Relaxed crystal structures

MgGaVO4 (P4122), relaxed in r2SCAN+U:
{"group": "P4_122", "cell": {"a": 5.863, "c": 8.391}, "sites": [["Mg", "4a", 0, 0.2485, 0], ["Ga", "4c", 0.2486, 0.2486, 0.375], ["V", "4b", 0.5, 0.2501, 0], ["O", "8d", 0.0127, 0.2567, 0.7522], ["O", "8d", 0.2555, 0.4904, 0.9956]]}

AgCuVO4 (Pnma), relaxed in r2SCAN+U:
{"group": "Pnma", "cell": {"a": 9.174, "b": 6.765, "c": 5.382}, "sites": [["Ag", "4c", 0.1384, 0.25, 0.5204], ["Cu", "4a", 0, 0, 0], ["V", "4c", 0.31, 0.25, 0.0633], ["O", "4c", 0.1131, 0.25, 0.078], ["O", "4c", 0.3716, 0.25, 0.7696], ["O", "8d", 0.1249, 0.5482, 0.7212]]}

LiNiVO4 (Imma), relaxed in r2SCAN+U:
{"group": "Imma", "cell": {"a": 5.757, "b": 5.872, "c": 8.138}, "sites": [["Li", "4c", 0.25, 0.25, 0.25], ["Ni", "4a", 0, 0, 0], ["V", "4e", 0, 0.25, 0.6255], ["O", "8h", 0, 0.0147, 0.7469], ["O", "8i", 0.2496, 0.25, 0.9978]]}

CaAgVO4 (Pnma), relaxed in r2SCAN+U:
{"group": "Pnma", "cell": {"a": 7.042, "b": 5.901, "c": 9.347}, "sites": [["Ag", "4c", 0.2206, 0.25, 0.0614], ["Ca", "4c", 0.4988, 0.25, 0.7633], ["V", "4c", 0.2427, 0.25, 0.3966], ["O", "4c", 0.0343, 0.25, 0.4866], ["O", "4c", 0.4221, 0.25, 0.5187], ["O", "8d", 0.2442, 0.5091, 0.7896]]}

LiNiVO4 (P4122), relaxed in r2SCAN+U:
{"group": "P4_122", "cell": {"a": 5.79, "c": 8.214}, "sites": [["Li", "4a", 0, 0.2377, 0], ["V", "4c", 0.2535, 0.2535, 0.375], ["Ni", "4b", 0.5, 0.2421, 0], ["O", "8d", 0.9903, 0.2553, 0.7423], ["O", "8d", 0.2553, 0.5033, -0.0006]]}
